Relaxed crystal structures

Sr3Ca (Pm-3m), relaxed in r2SCAN:
{"group": "Pm-3m", "cell": {"a": 5.971}, "sites": [["Sr", "3c", 0, 0.5, 0.5], ["Ca", "1a", 0, 0, 0]]}
